Relaxed structures: amorphous Fe61B34Co5

A learned potential made each cell by melting and quenching, and DFT then relaxed it at 0 K.

A cell of the glass, with its volume free (B33Co5Fe60), relaxed in r2SCAN:
98
Lattice="9.7576 0 0 0 9.7576 0 0 0 9.7576" pbc="T T T"
Fe 2.096 6.147 0.141
Fe 0.712 8.315 0.14
B 2.595 9.554 0.06
B 7.834 1.93 0.32
B 4.215 8.715 0.388
Co 8.011 4.411 0.532
Fe 4.575 6.665 0.642
Fe 0.108 2.797 0.739
B 0.336 4.991 0.759
Fe 6.423 8.414 0.794
Fe 4.183 2.714 0.862
B 6.151 1.28 0.987
B 3.623 4.834 1.03
B 2.143 2.354 1.227
B 6.946 6.192 1.178
Co 1.223 0.609 1.389
Fe 8.239 0.346 1.586
Fe 5.609 4.63 1.587
Fe 2.569 8.139 1.683
Fe 3.724 0.544 1.809
Co 1.904 4.261 2.047
B 4.621 8.209 2.034
Fe 7.332 2.792 2.111
Fe 0.823 6.537 2.098
Fe 8.365 7.607 2.068
B 0.501 8.633 2.208
B 3.968 3.911 2.709
Fe 9.333 4.464 2.705
B 7.314 5.051 2.655
Fe 3.628 6.119 2.848
Fe 5.875 9.646 2.899
Fe 6.041 6.913 2.953
Fe 9.691 1.908 3.129
Fe 5.272 2.276 3.137
Fe 2.506 2.242 3.25
B 9.26 9.532 3.321
Fe 1.721 9.643 3.716
B 2.135 7.311 3.831
B 3.832 0.814 3.913
B 2.747 4.329 3.871
B 1.412 5.642 3.886
Fe 3.839 8.464 3.955
Fe 7.603 1.105 4.129
Fe 0.195 7.67 4.064
Fe 7.67 8.434 4.191
Fe 5.574 4.732 4.287
Fe 7.736 3.511 4.368
Fe 8.282 5.858 4.421
Fe 0.949 3.755 4.726
B 4.848 6.799 4.747
B 5.73 8.364 4.734
B 1.097 1.645 4.852
B 6.009 2.593 5.056
Fe 3.863 2.994 5.09
B 9.175 2.229 5.16
Fe 3.108 5.787 5.232
B 6.565 6.862 5.176
Fe 5.305 0.626 5.287
Fe 9.527 9.756 5.455
Fe 2.728 0.814 5.827
B 8.874 7.656 5.755
Fe 1.823 8.053 5.963
Fe 0.55 6.01 6.095
Fe 8.901 4.038 6.419
Fe 4.256 8.312 6.394
Fe 7.35 1.687 6.489
Fe 7.109 8.86 6.518
B 4.129 4.376 6.648
Fe 5.261 6.061 6.632
Fe 6.331 3.959 6.758
Fe 0.476 1.828 6.851
Fe 2.207 3.546 6.967
Fe 7.709 6.315 6.974
B 5.485 0.328 7.304
B 8.82 0.45 7.378
Fe 4.605 2.274 7.361
Fe 2.662 5.869 7.514
Fe 9.2 8.156 7.678
Fe 1.389 9.537 7.77
B 1.149 7.165 8.064
B 7.802 4.628 8.234
Fe 8.448 2.729 8.341
B 4.407 6.57 8.333
B 0.684 2.966 8.416
Fe 0.18 5.06 8.404
Fe 5.435 8.266 8.405
B 7.375 7.815 8.574
Fe 2.988 8.003 8.623
Fe 4.327 4.531 8.737
Fe 7.125 0.396 8.794
Fe 2.327 1.66 8.935
Fe 6.369 5.875 8.957
Fe 4.643 0.732 9.193
Co 9.492 0.721 9.238
Fe 6.212 3.024 9.235
Fe 2.149 3.904 9.467
Co 8.725 6.612 9.702
B 8.419 8.684 9.741

A cell of the glass, with its volume free (B35Co5Fe62), relaxed in r2SCAN:
102
Lattice="9.8928 0 0 0 9.8928 0 0 0 9.8928" pbc="T T T"
B 3.822 7.005 0.042
B 9.206 5.513 0.24
B 0.681 6.621 0.185
Fe 5.868 7.501 0.192
Fe 5.352 1.637 0.435
Fe 2.978 5.093 0.584
Fe 9.223 0.146 0.794
B 2.036 9.548 0.831
Fe 8.479 7.431 0.962
Fe 6.803 9.644 1.01
Fe 4.212 8.952 1.113
B 4.057 3.328 1.214
Fe 8.785 3.74 1.251
Fe 2.275 7.357 1.319
Fe 6.119 3.892 1.452
B 6.451 6.024 1.522
Fe 3.191 1.47 1.593
Fe 1.633 3.369 1.704
B 1.162 0.789 1.864
B 9.794 1.983 1.894
Fe 0.573 5.596 1.964
Fe 4.513 6.347 1.987
Fe 0.453 8.478 2.117
Fe 7.665 1.708 2.384
B 8.278 9.135 2.397
Fe 8.104 5.547 2.562
B 2.592 5.57 2.642
Fe 6.65 7.782 2.635
Fe 5.242 0.541 2.732
Fe 3.769 3.778 3.13
B 3.372 7.64 3.11
Fe 2.488 9.523 3.068
B 7.406 3.648 3.239
Fe 9.641 0.422 3.462
Fe 1.702 1.983 3.617
Fe 9.547 3.3 3.638
Fe 5.878 5.172 3.622
B 3.759 1.609 3.668
Fe 1.471 6.993 3.744
Fe 8.858 7.623 3.796
B 9.757 5.639 3.877
Fe 7.163 0.033 4.082
Fe 5.689 2.617 4.239
Fe 5.105 8.014 4.32
Fe 1.641 4.642 4.42
Fe 3.684 6.014 4.469
B 7.057 6.529 4.453
B 0.674 8.733 4.588
B 7.756 2.695 4.672
B 2.837 0.666 4.839
Fe 8.216 4.927 4.927
B 7.185 8.107 4.948
B 8.777 1.267 5.08
Fe 2.782 8.421 5.087
Fe 4.87 0.476 5.185
B 4.766 4.264 5.175
Fe 3.214 2.68 5.447
B 1.114 2.946 5.465
Fe 0.927 0.857 5.71
Co 0.124 6.631 5.743
Fe 8.844 9.117 5.764
B 2.098 6.369 5.903
Fe 7.02 1.402 6.207
Fe 5.552 6.215 6.184
Fe 9.148 2.932 6.29
B 4.412 8.583 6.302
Fe 6.636 3.978 6.491
Fe 3.465 4.848 6.64
B 3.493 7.072 6.603
Fe 6.429 8.855 6.614
Fe 7.788 6.85 6.665
Co 3.1 0.309 6.787
B 8.92 5.148 6.787
Fe 1.046 4.621 6.9
Fe 1.337 8.404 6.932
Fe 4.798 2.252 7.213
B 4.979 0.106 7.52
Fe 1.868 2.439 7.535
B 9.309 8.209 7.508
Fe 9.316 0.592 7.751
B 7.919 2.4 7.836
B 1.476 0.377 7.93
B 6.237 7.039 8.055
Fe 4.359 8.098 8.248
Co 9.61 6.451 8.322
Co 6.702 0.849 8.439
B 9.719 2.619 8.397
B 2.618 4.502 8.428
Fe 2.224 6.555 8.438
Fe 8.578 4.219 8.485
Fe 4.736 5.513 8.63
Fe 7.713 8.481 8.756
Fe 6.267 3.49 8.893
Fe 3.331 0.546 9.083
Fe 3.645 3.009 9.225
Co 0.687 8.601 9.297
B 5.408 9.532 9.305
Fe 0.89 4.225 9.433
Fe 7.204 5.698 9.498
B 2.721 8.395 9.481
Fe 1.103 1.571 9.733
Fe 8.124 1.98 9.852

A cell of the glass, with its volume free (B33Co5Fe60), relaxed in r2SCAN:
98
Lattice="9.7969 0 0 0 9.7969 0 0 0 9.7969" pbc="T T T"
B 3.602 8.591 0.191
B 6.136 3.793 0.398
B 0.4 9.197 0.403
Co 1.583 3.744 0.572
Fe 7.966 4.871 0.719
Fe 0.763 1.508 0.825
Fe 4.094 4.233 0.901
B 2.394 5.582 0.922
Fe 7.094 9.274 0.856
Fe 5.806 5.993 0.994
Fe 9.499 7.372 0.995
Fe 5.446 1.943 1.122
B 7.434 7.16 1.218
B 9.49 3.486 1.266
Fe 7.928 2.135 1.502
Fe 4.734 9.536 1.502
Fe 2.977 1.852 1.686
Fe 1.936 8.936 1.713
Fe 3.762 7.105 1.812
Fe 0.366 5.259 2.049
B 1.713 6.84 2.041
Fe 9.266 9.771 2.18
Fe 6.428 3.847 2.406
B 8.134 8.074 2.61
B 1.416 0.94 2.718
B 4.313 3.22 2.677
Co 2.557 4.288 2.841
Fe 7.841 5.921 2.88
Fe 6.013 7.878 2.856
Fe 0.57 2.853 2.996
B 4.499 1.541 3.122
Fe 6.412 0.82 3.26
Fe 4.814 5.28 3.284
Fe 0.219 7.426 3.406
Fe 3.555 9.525 3.441
B 2.308 7.905 3.536
B 7.235 2.711 3.847
Fe 8.643 1.261 4.07
Fe 2.66 1.993 4.161
B 8.842 9.027 4.16
B 6.25 6.317 4.271
Co 1.035 9.656 4.257
Fe 2.117 6.042 4.387
Fe 5.25 3.051 4.511
Fe 4.172 7.177 4.535
B 5.187 9.049 4.54
Fe 9.678 5.038 4.563
B 8.646 3.241 4.654
B 1.858 3.899 4.747
Fe 7.205 4.613 4.931
Fe 8.036 7.273 4.875
B 6.066 7.758 5.196
Fe 4.647 1.014 5.336
Fe 0.514 2.411 5.394
Fe 7.092 9.533 5.444
Fe 3.814 4.68 5.644
Fe 2.793 8.793 5.619
B 1.72 0.853 5.898
Fe 0.644 7.54 5.855
Fe 7.122 2.145 5.985
Fe 9.361 0.155 6.311
B 5.695 4.041 6.298
Fe 5.769 6.111 6.358
Fe 1.327 4.973 6.543
Fe 2.54 2.825 6.592
Fe 5.024 8.69 6.722
B 8.516 8.133 6.83
Fe 9.008 3.638 6.894
Fe 8.73 6.058 6.893
B 6.874 7.715 6.865
Fe 3.273 6.702 6.989
B 5.74 0.827 7.075
B 7.118 4.516 7.057
Co 3.202 0.631 7.225
Fe 4.759 2.62 7.256
B 1.89 8.318 7.543
B 8.534 1.634 7.552
B 1.191 6.659 7.704
Fe 0.857 1.524 7.805
Fe 7.213 9.487 7.947
B 1.215 3.564 8.212
B 3.515 8.589 8.176
Fe 2.993 4.703 8.398
Fe 0.016 8.259 8.393
B 8.015 4.693 8.477
Fe 5.515 4.972 8.481
Fe 6.916 2.562 8.575
Fe 7.665 6.969 8.889
Fe 5.32 7.605 8.893
Fe 4.945 0.398 8.986
Fe 0.261 5.409 9.042
Fe 2.944 2.309 9.079
Fe 9.223 3.027 9.146
Fe 2.092 0.004 9.224
B 4.899 3.016 9.202
Fe 8.823 0.572 9.316
Co 2.227 7.229 9.433
B 3.935 6.067 9.738

A cell of the glass, with its volume free (B35Co5Fe62), relaxed in r2SCAN:
102
Lattice="9.8659 0 0 0 9.8659 0 0 0 9.8659" pbc="T T T"
Fe 2.116 4.58 0.024
Co 5.634 4.391 0.149
Fe 4.814 8.213 0.324
Fe 5.951 0.705 0.381
B 8.56 6.671 0.527
B 9.632 8.488 0.547
Fe 1.002 0.649 0.602
B 7.562 5.055 0.581
Fe 0.975 6.726 1.005
Co 7.601 2.829 1.059
B 3.818 4.022 1.169
Fe 6.37 6.669 1.201
Fe 2.704 2.257 1.289
Fe 3.625 6.214 1.259
Fe 8.562 0.473 1.393
Fe 2.667 8.54 1.368
Fe 0.205 2.86 1.508
B 0.53 4.876 1.636
B 6.346 8.885 1.726
Fe 5.258 2.548 1.758
B 6.619 4.55 1.966
Fe 4.373 0.111 2.122
Fe 8.55 5.312 2.316
Fe 8.361 7.836 2.271
Fe 0.651 8.85 2.498
Fe 2.258 4.74 2.576
B 2.147 0.539 2.657
B 0.411 1.048 2.665
Fe 4.811 4.945 2.749
B 2.299 7.019 2.679
B 3.615 3.247 2.885
Fe 4.744 7.676 2.878
Fe 6.668 0.84 3.068
B 0.204 4.16 3.27
B 8.881 0.067 3.454
Co 8.855 2.25 3.532
Fe 1.616 2.645 3.632
Fe 6.645 6.12 3.594
Co 0.553 6.362 3.554
Fe 6.451 3.41 3.707
Fe 3.719 1.452 3.92
Fe 2.669 8.666 4.017
B 4.89 9.529 4.048
Fe 7.061 8.506 4.135
B 8.448 6.696 4.234
Fe 3.23 6.206 4.36
Fe 1.031 0.59 4.734
Fe 8.563 4.559 4.703
Fe 9.603 8.373 4.743
Co 3.874 3.864 4.794
B 5.309 5.24 4.784
Fe 1.358 4.654 5.07
B 7.646 2.582 5.172
B 1.465 6.992 5.33
Fe 8.168 0.479 5.37
Fe 5.868 0.986 5.448
Fe 4.956 7.934 5.363
B 4.332 2.206 5.806
Fe 3.391 0.041 5.918
Fe 2.366 2.388 6.044
Fe 6.969 6.133 6.008
B 2.994 7.581 5.961
Fe 9.667 2.329 6.079
Fe 5.958 3.511 6.147
Fe 9.512 6.389 6.14
B 6.665 8.93 6.109
B 9.814 4.394 6.367
B 2.824 4.472 6.43
B 9.765 0.144 6.51
Fe 4.446 5.858 6.553
Fe 1.239 8.538 6.728
B 7.48 2.04 6.778
B 5.187 9.406 6.916
Fe 8.391 8.309 6.976
Fe 8.075 4.051 7.197
Fe 2.051 6.12 7.46
Fe 6.97 0.344 7.747
Fe 1.518 0.953 7.741
Fe 4.419 1.363 7.709
Fe 1.262 3.676 7.757
B 9.817 5.312 7.842
Fe 6.04 7.653 7.775
Fe 3.598 8.319 7.85
Fe 4.08 3.836 7.881
B 6.048 4.786 7.863
Fe 6.349 2.538 8.538
Fe 7.58 6.093 8.546
Fe 9.335 9.732 8.649
Fe 9.685 7.184 8.651
B 5.234 9.462 8.655
Fe 9.124 2.32 8.825
B 2.797 2.449 8.887
Fe 4.485 6.081 8.886
B 7.523 4.004 9.127
Fe 1.598 8.598 9.095
B 7.726 1.037 9.496
B 1.204 2.559 9.543
B 2.761 7.034 9.493
Fe 3.436 0.434 9.629
B 4.391 2.576 9.669
Fe 9.459 4.654 9.686
Fe 7.479 8.534 9.697
